Relaxed structures: amorphous Sn64In29Mg7 oxide

A learned potential made each cell by melting and quenching, and DFT then relaxed it at 0 K.

A cell of the glass, with its volume free (In10Mg3O64Sn23), relaxed in r2SCAN+rVV10:
100
Lattice="10.8118 0 0 0 10.8118 0 0 0 10.8118" pbc="T T T"
Sn 10.64 1.616 0.045
Sn 7.322 2.342 0.208
O 3.71 4.634 0.187
O 9.163 6.184 0.308
Sn 1.635 4.532 0.41
O 4.306 7.352 0.37
O 4.477 9.968 0.614
O 8.891 1.138 0.891
Sn 2.427 10.723 1.072
In 4.178 2.648 1.242
O 10.628 3.373 1.159
O 10.1 9.344 1.288
Sn 4.963 5.818 1.433
O 0.799 6.045 1.458
O 2.07 8.821 1.599
O 7.43 9.669 1.701
O 0.823 0.95 1.784
O 7.933 3.865 1.839
O 6.206 1.665 1.893
Sn 9.647 4.999 1.867
O 2.259 3.347 1.993
O 6.66 6.624 1.97
Sn 5.708 10.513 2.076
O 3.699 0.81 2.493
O 5.079 4.038 2.513
In 0.234 7.932 2.526
Sn 9.007 10.529 2.607
O 9.349 6.68 2.932
Sn 0.592 2.582 3.081
O 3.901 6.428 3.073
Mg 6.741 3.152 3.198
O 5.04 9.329 3.495
O 10.561 4.298 3.611
O 9.661 1.436 3.67
Sn 7.528 6.352 3.688
In 3.247 8.163 3.941
O 10.048 9.308 3.903
O 7.565 10.745 4.245
In 4.206 4.753 4.309
O 1.182 7.44 4.346
O 2.101 9.877 4.383
In 3.221 0.769 4.552
O 1.575 2.062 4.742
O 6.271 4.998 4.659
O 7.11 7.773 4.884
O 2.33 4.837 4.972
Mg 0.402 5.626 4.975
O 7.067 2.58 5.056
Sn 6.168 9.477 5.234
O 8.737 5.626 5.257
O 5.02 0.309 5.517
Sn 8.633 1.209 5.513
O 4.05 2.738 5.457
Sn 0.475 9.134 5.478
O 4.426 8.397 5.823
Sn 7.541 4.276 6.202
Sn 2.218 3.376 6.304
O 10.083 10.796 6.315
O 9.159 3.005 6.558
O 10.374 7.552 6.634
Sn 5.49 1.88 6.683
In 8.304 7.399 6.67
O 7.51 9.287 6.743
O 0.657 4.599 6.875
O 2.177 6.963 6.948
O 7.287 1.073 7.117
O 1.561 9.683 7.114
O 1.214 1.965 7.481
O 5.961 3.683 7.456
O 7.517 5.704 7.641
Sn 3.555 8.178 7.566
O 4.177 1.14 8.058
Sn 10.412 3.317 8.132
O 3.249 3.731 8.091
Sn 0.676 6.47 8.118
Sn 0.238 10.765 8.162
O 4.635 6.571 8.357
In 7.617 10.373 8.5
O 5.649 9.36 8.594
O 9.977 5.242 8.716
O 9.875 1.534 8.938
Mg 2.57 2.078 8.953
Sn 4.796 4.568 9.037
O 9.488 9.798 8.998
O 7.846 7.621 9.341
O 3.183 9.177 9.263
O 0.499 7.964 9.507
Sn 8.126 5.48 9.588
O 1.899 5.805 9.649
Sn 4.685 10.806 9.599
O 1.044 3.095 9.847
O 8.393 3.485 9.755
In 5.798 7.649 9.777
O 1.102 0.196 10.065
O 6.621 0.601 10.051
O 5.505 2.994 10.325
O 6.181 5.533 10.28
In 9.478 8.291 10.473
O 3.329 1.3 10.625
In 2.304 7.689 10.605

A cell of the glass, with its volume free (In10Mg2O63Sn23), relaxed in r2SCAN+rVV10:
98
Lattice="10.7562 0 0 0 10.7562 0 0 0 10.7562" pbc="T T T"
O 1.994 3.307 0.037
Sn 8.738 7.366 0.044
O 10.123 8.908 0.232
In 7.542 10.547 0.367
In 8.34 4.297 0.641
O 6.482 3.513 0.819
O 5.555 0.284 0.923
O 4.36 7.141 1.194
O 7.379 8.501 1.218
O 0.451 0.893 1.299
Sn 2.288 1.829 1.411
O 9.04 6.088 1.537
O 0.912 5.447 1.635
O 1.714 8.568 1.604
Sn 5.017 4.457 1.838
O 4.121 2.622 2.029
O 8.753 0.339 2.054
In 10.69 9.727 2.059
Sn 2.516 6.824 2.305
O 9.337 3.68 2.449
Sn 5.693 7.828 2.511
O 3.166 0.332 2.653
Sn 10.092 1.876 2.703
Sn 5.153 0.966 2.805
O 6.279 5.794 2.802
O 3.395 5.083 2.892
O 1.29 2.59 2.986
Sn 10.287 5.441 3.134
O 5.902 9.798 3.099
O 9.562 8.478 3.237
Mg 8.009 9.59 3.213
O 6.445 2.301 3.523
O 3.851 7.849 3.603
O 1.105 6.76 3.815
O 0.608 10.303 4.02
In 2.396 3.775 4.255
O 6.819 7.934 4.313
O 9.08 6.072 4.547
Sn 2.537 10.46 4.478
O 9.576 1.869 4.614
O 7.62 0.065 4.694
O 0.43 4.312 4.848
Sn 7.135 5.948 4.824
In 0.015 8.237 4.871
O 4.471 0.142 4.954
Sn 7.564 2.061 5.205
O 4.05 2.977 5.186
Sn 6.094 9.698 5.288
O 5.198 5.782 5.407
In 3.599 7.121 5.578
O 2.256 8.806 5.698
O 1.989 1.084 5.828
O 7.322 4.089 5.805
O 2.646 5.214 6.019
In 10.648 0.765 6.121
O 10.101 9.494 6.444
Mg 4.05 1.42 6.51
O 6.092 1.548 6.563
Sn 4.466 4.326 6.585
O 5.029 8.512 6.58
Sn 0.628 5.013 6.719
O 0.14 6.934 6.663
O 7.582 6.725 6.858
O 8.719 1.527 7.012
O 7.278 9.732 6.981
O 9.658 4.273 7.522
In 2.945 9.046 7.725
Sn 7.754 4.956 7.83
O 3.863 2.953 7.948
O 3.718 0.138 8.022
O 5.696 4.896 8.049
O 3.372 6.982 7.962
Sn 6.593 8.171 8.02
Sn 10.146 8.218 7.972
Sn 7.083 0.705 8.1
O 0.423 1.63 8.092
O 1.418 4.425 8.47
Sn 9.506 2.487 8.731
O 1.013 9.15 8.666
In 2.182 2.298 8.921
O 7.61 3.221 8.865
O 8.466 8.346 8.982
O 6.272 9.832 9.342
O 5.674 1.467 9.362
O 8.532 0.786 9.565
In 5.518 3.447 9.593
O 5.995 7.183 9.571
O 10.644 6.777 9.678
O 8.113 5.689 9.772
Sn 4.133 6.749 9.865
Sn 4.481 10.676 9.948
O 3.404 8.859 9.957
O 10.048 3.562 10.38
Sn 0.862 4.938 10.382
Sn 1.305 8.289 10.431
O 2.829 0.904 10.466
O 2.262 6.492 10.603
O 4.404 4.853 10.656

A cell of the glass, with its volume free (In10Mg3O62Sn22), relaxed in r2SCAN+rVV10:
97
Lattice="10.8339 0 0 0 10.8339 0 0 0 10.8339" pbc="T T T"
O 2.959 7.872 0.063
O 0.899 1.402 0.318
O 4.764 5.811 0.347
O 3.238 0.572 0.533
Sn 9.804 1.893 0.588
O 8.009 2.789 0.713
O 5.543 9.603 0.653
O 0.314 9.223 0.777
In 8.172 7.396 0.903
Sn 4.804 7.798 0.996
Sn 5.127 0.645 1.095
Sn 1.116 7.385 1.058
O 5.213 2.833 1.202
O 1.982 5.581 1.309
Sn 3.788 4.383 1.417
O 10.828 3.382 1.619
O 9.957 6.335 1.554
In 2.004 1.535 2.088
O 6.438 7.436 2.15
O 9.734 0.798 2.259
O 7.13 4.863 2.326
O 6.684 0.839 2.435
Sn 6.85 2.877 2.44
In 9.265 4.486 2.382
O 3.727 8.306 2.727
O 9.054 8.489 2.718
In 10.595 9.841 2.715
O 2.666 3.342 2.858
O 4.368 5.493 3.048
O 1.67 10.571 2.996
O 4.229 0.563 3.082
O 1.076 7.677 3.076
O 8.461 2.97 3.638
Sn 6.287 6.112 3.692
Sn 10.072 7.068 3.73
O 10.491 5.068 4.011
Sn 3.215 9.939 4.015
O 5.633 2.722 4.105
Sn 3.229 6.888 4.13
In 9.408 1.279 4.29
O 0.714 2.027 4.284
Sn 1.319 3.969 4.276
O 8.2 6.477 4.27
Sn 5.937 0.677 4.402
O 7.751 0.053 4.853
O 10.381 10.13 4.932
O 2.058 5.648 5.045
O 5.045 7.057 5.024
O 2.564 8.492 5.189
O 4.842 10.043 5.296
O 6.801 4.903 5.392
O 10.01 7.572 5.707
Sn 5.617 3.479 5.995
O 2.3 0.158 6.098
In 8.579 9.493 6.173
O 1.235 3.604 6.315
Sn 8.296 6.237 6.295
In 0.849 9.034 6.336
O 5.742 1.526 6.38
O 9.747 1.623 6.365
Sn 0.959 1.654 6.372
O 3.885 3.92 6.652
O 7.303 7.935 6.666
Mg 5.296 7.963 6.804
Mg 1.014 5.479 6.998
In 4.278 0.243 7.175
O 9.803 5.326 7.342
O 1.563 7.371 7.341
O 10.156 9.679 7.716
O 7.238 5.458 7.88
O 7.698 10.585 7.938
Sn 9.219 1.076 8.211
O 5.1 9.479 8.171
O 0.58 1.392 8.342
O 4.394 6.714 8.284
O 3.35 1.552 8.504
O 8.048 2.701 8.573
In 3.498 3.692 8.673
Sn 8.8 4.556 8.917
O 1.963 5.17 8.878
Sn 2.518 7.203 9.025
O 1.629 9.651 9.123
O 5.474 3.935 9.238
Sn 5.941 5.874 9.433
Sn 6.645 9.708 9.519
Sn 2.034 0.67 9.712
Sn 10.465 9.209 9.696
O 10.209 3.528 9.865
O 0.493 7.225 9.928
Mg 6.661 2.618 10.023
O 9.514 0.393 10.068
O 6.173 0.776 10.157
O 6.198 7.732 10.154
O 8.52 8.763 10.168
O 7.846 5.564 10.4
O 2.86 3.373 10.749
In 1.01 4.349 10.74

A cell of the glass, with its volume free (In10Mg2O63Sn23), relaxed in r2SCAN+rVV10:
98
Lattice="10.7443 0 0 0 10.7443 0 0 0 10.7443" pbc="T T T"
O 10.657 4.531 0.225
O 7.693 0.77 0.287
O 10.195 10.174 0.299
Sn 4.239 2.701 0.435
O 1.952 8.22 0.364
Sn 0.844 0.958 0.465
O 10.114 7.227 0.511
O 2.229 2.388 1.036
Sn 8.276 9.608 0.994
O 2.186 5.345 1.238
O 4.675 0.927 1.269
O 6.559 8.642 1.3
In 3.565 9.73 1.262
In 9.097 5.684 1.472
Sn 8.283 2.043 1.749
O 10.308 1.971 1.737
O 7.87 3.991 1.804
Sn 4.04 5.606 1.808
In 0.483 8.601 1.785
In 1.016 3.772 1.95
O 4.69 3.705 2.116
O 1.623 10.541 2.073
O 3.848 7.634 2.387
O 7.918 0.195 2.639
O 9.309 8.829 2.573
O 5.837 6.052 2.704
O 10.297 4.615 3.041
Sn 5.82 8.089 3.112
O 4.776 9.869 3.093
O 6.717 2.286 3.165
Sn 5.154 1.082 3.293
O 1.011 7.387 3.326
O 8.289 6.157 3.422
Sn 6.754 4.396 3.469
O 3.381 1.898 3.783
O 3.184 5.326 3.774
In 1.544 0.82 3.994
Sn 8.832 10.035 4.144
Sn 2.72 7.299 4.212
O 1.238 3.064 4.434
O 10.189 0.848 4.499
O 7.272 8.535 4.518
O 2.324 9.746 4.739
Sn 3.268 3.602 4.906
Sn 10.205 3.997 4.904
O 8.162 3.74 4.97
O 5.388 3.794 5.003
O 4.635 7.82 5.034
Sn 8.873 7.058 5.087
O 9.969 8.775 5.23
O 5.144 0.536 5.295
O 6.849 5.929 5.54
O 8.063 0.277 5.746
O 10.389 5.793 5.795
Mg 4.003 9.696 5.783
O 1.935 7.444 6.087
In 0.988 9.281 6.332
O 2.748 4.982 6.374
Sn 9.684 1.244 6.55
Sn 6.784 4.146 6.541
Sn 6.182 7.49 6.54
O 3.223 2.405 6.67
Sn 6.379 0.435 6.784
O 0.783 0.588 6.754
O 10.079 3.172 6.856
O 8.225 7.659 6.952
O 5.655 9.301 7.078
O 6.983 2.303 7.292
Sn 1.187 6.026 7.265
O 2.956 9.871 7.53
O 5.206 4.613 7.837
Sn 3.396 3.906 8.007
In 2.269 1.08 8.196
O 7.739 4.866 8.162
O 8.858 0.622 8.26
O 0.457 8.836 8.352
O 1.518 4.334 8.539
O 6.073 7.065 8.547
O 10.359 5.836 8.606
O 6.067 0.366 8.781
O 2.319 6.821 8.781
In 8.568 6.873 8.916
Sn 10.389 3.691 9.128
Mg 9.78 9.889 9.134
Sn 2.403 8.829 9.209
Sn 7.408 1.787 9.305
O 3.559 2.42 9.315
O 0.528 1.86 9.366
In 6.044 9.035 9.396
Sn 6.231 5.077 9.618
O 8.135 8.909 9.743
O 8.749 3.034 9.977
O 2.224 10.719 10.073
O 6.081 3.063 10.21
O 4.223 8.935 10.184
In 1.111 6.268 10.475
O 4.462 5.146 10.569
O 7.65 6.05 10.623

A cell of the glass, with its volume free (In12Mg2O66Sn23), relaxed in r2SCAN+rVV10:
103
Lattice="11.0645 0 0 0 11.0645 0 0 0 11.0645" pbc="T T T"
Sn 6.207 1.54 0.004
O 8.75 9.088 0.149
O 2.219 5.015 0.163
Sn 8.067 7.142 0.173
O 8.09 1.07 0.489
O 5.672 10.714 0.472
Sn 1.073 0.706 0.581
Sn 0.735 3.773 0.718
O 10.578 10.611 0.679
In 3.945 3.696 0.841
O 6.662 5.867 0.831
O 3.893 7.146 0.942
Sn 1.855 6.713 1.29
O 5.95 2.937 1.368
O 11.062 2.183 1.608
Sn 10.125 8.904 1.626
Mg 9.11 2.057 1.854
O 8.733 3.966 1.883
O 0.359 5.359 1.898
O 9.171 7.101 1.864
O 0.908 8.389 2.157
Sn 6.838 4.47 2.293
O 1.767 0.165 2.381
O 2.551 3.223 2.384
O 4.849 5.021 2.533
In 5.47 10.148 2.464
O 6.331 8.154 2.73
Sn 4.592 7.133 2.941
O 4.41 0.984 2.982
In 9.797 5.286 3.149
O 2.621 6.414 3.109
O 3.842 9.014 3.099
O 9.052 9.476 3.149
O 6.761 0.138 3.719
Sn 2.565 1.53 3.65
O 8.958 1.545 3.701
In 1.925 9.409 3.729
O 7.621 5.644 3.785
In 8.047 7.715 3.924
In 3.299 4.628 3.991
O 6.687 3.288 4.077
Sn 5.605 1.672 4.428
O 10.068 6.951 4.405
Sn 8.608 10.824 4.554
O 1.353 2.666 4.886
O 3.854 2.764 4.938
O 9.618 4.085 4.945
O 4.683 6.468 4.875
O 10.677 0.005 4.999
In 10.425 2.153 5.018
O 2.5 10.988 4.971
O 1.817 7.901 5.332
Sn 7.73 4.302 5.544
O 7.674 9.047 5.482
O 2.445 5.057 5.877
Sn 0.049 7.338 6.018
O 5.314 0.653 6.091
O 7.577 6.073 6.373
Sn 3.336 6.86 6.449
O 8.195 0.31 6.526
O 10.256 9.018 6.475
O 4.472 8.556 6.65
In 3.683 10.479 6.637
Sn 2.342 3.168 6.683
O 6.426 3.283 6.738
Mg 6.095 7.379 6.653
In 0.276 10.905 7.042
O 10.498 1.78 7.073
Sn 8.499 9.509 7.386
O 2.137 1.252 7.479
O 10.41 6.296 7.514
In 6.595 1.222 7.619
O 4.792 5.954 7.564
O 1.907 9.738 7.632
O 8.84 4.055 7.852
O 1.033 3.928 8.032
O 1.948 7.068 8.005
O 3.86 3.016 8.074
O 7.476 7.985 8.075
Sn 8.457 6.048 8.211
Sn 5.504 4.198 8.394
O 4.571 0.071 8.571
Sn 10.36 3.001 8.626
O 9.986 10.112 8.673
O 7.365 10.723 9.016
In 0.672 5.821 9.148
O 6.762 5.57 9.222
Sn 3.124 1.373 9.263
O 6.472 2.468 9.29
Sn 2.181 8.749 9.306
O 4.082 8.221 9.535
In 5.613 9.68 9.705
O 10.293 1.494 9.931
O 9.371 6.594 9.896
O 10.691 4.306 10.205
O 4.539 4.712 10.164
O 2.166 10.688 10.243
Sn 9.107 10.941 10.265
Sn 5.105 6.571 10.451
O 1.758 2.29 10.613
O 1.138 7.538 10.563
O 6.397 8.046 10.645
O 4.222 1.867 10.846

A cell of the glass, with its volume free (In10Mg3O64Sn23), relaxed in r2SCAN+rVV10:
100
Lattice="10.7347 0 0 0 10.7347 0 0 0 10.7347" pbc="T T T"
Sn 6.431 9.905 0.248
O 6.248 6.167 0.263
Sn 2.82 8.178 0.608
In 9.786 8.353 0.727
O 9.999 1.461 0.83
O 7.688 3.81 0.806
O 3.424 6.232 0.807
O 10.348 4.614 0.881
O 8.405 9.892 1.037
Mg 3.924 1.722 1.094
O 5.127 0.229 1.22
O 1.94 1.299 1.216
O 0.928 7.236 1.207
O 4.59 3.575 1.265
Sn 0.651 2.822 1.362
O 8.489 6.695 1.604
O 1.867 4.398 1.713
O 6.026 8.632 1.8
O 7.665 1.634 1.874
Sn 6.582 6.83 2.316
O 2.947 9.236 2.394
Sn 8.844 0.236 2.709
In 3.783 4.988 2.685
In 0.358 5.754 2.736
O 10.641 10.04 2.699
Sn 7.144 3.34 2.779
O 6.127 4.967 2.901
Sn 1.753 0.256 3.055
O 3.699 1.098 3.16
In 5.148 10.084 3.19
O 0.428 2.09 3.264
O 4.661 6.786 3.366
O 8.725 4.162 3.833
O 2.107 6.318 3.831
O 7.197 10.386 3.758
O 9.924 6.963 3.985
Mg 3.085 8.006 3.955
O 6.103 2.481 4.285
O 7.251 7.196 4.255
O 3.342 3.84 4.441
O 8.876 1.405 4.452
O 0.429 4.558 4.585
O 1.596 9.201 4.745
Sn 10.137 2.894 4.893
O 4.693 8.754 4.873
Sn 4.041 2.058 4.976
O 2.135 1.054 5.11
Sn 8.541 5.845 5.16
Sn 5.502 6.886 5.317
O 5.122 0.462 5.44
Sn 7.114 0.973 5.383
Sn 0.046 8.062 5.39
Sn 2.115 5.113 5.521
O 6.708 5.351 5.954
O 3.775 6.094 6.098
O 9.189 4.312 6.5
Sn 1.605 10.477 6.471
O 10.492 1.98 6.632
O 1.249 6.867 6.588
O 9.292 7.236 6.557
Mg 5.34 9.629 6.57
O 7.429 10.128 6.57
O 10.525 9.646 6.653
O 1.667 3.81 7.031
O 7.024 2.203 7.07
O 4.097 2.434 7.087
O 5.582 7.809 7.192
O 2.985 9.248 7.327
In 7.254 4.258 7.636
In 3.198 7.204 7.769
Sn 10.425 3.44 8.023
In 8.718 10.042 8.112
O 1.84 0.762 8.185
O 5.262 10.567 8.249
In 10.591 7.209 8.327
Sn 5.594 1.747 8.456
Sn 2.61 2.734 8.48
O 0.336 5.175 8.824
O 7.608 5.993 8.782
O 4.605 6.074 8.859
O 9.363 1.065 9.03
Sn 6.124 7.329 9.085
O 5.868 3.626 9.161
O 8.779 3.66 9.249
In 3.474 10.298 9.172
O 10.241 9.213 9.373
O 1.924 7.225 9.474
O 7.329 8.856 9.517
O 0.842 2.628 9.639
O 3.876 1.683 9.73
O 2.875 4.306 9.736
In 0.441 0.407 9.925
O 6.828 0.997 9.96
O 9.732 6.808 10.129
O 4.566 8.651 10.158
Sn 4.74 4.805 10.423
Sn 1.4 5.511 10.548
O 1.992 9.813 10.521
Sn 8.351 2.097 10.559
Sn 8.431 5.428 10.638
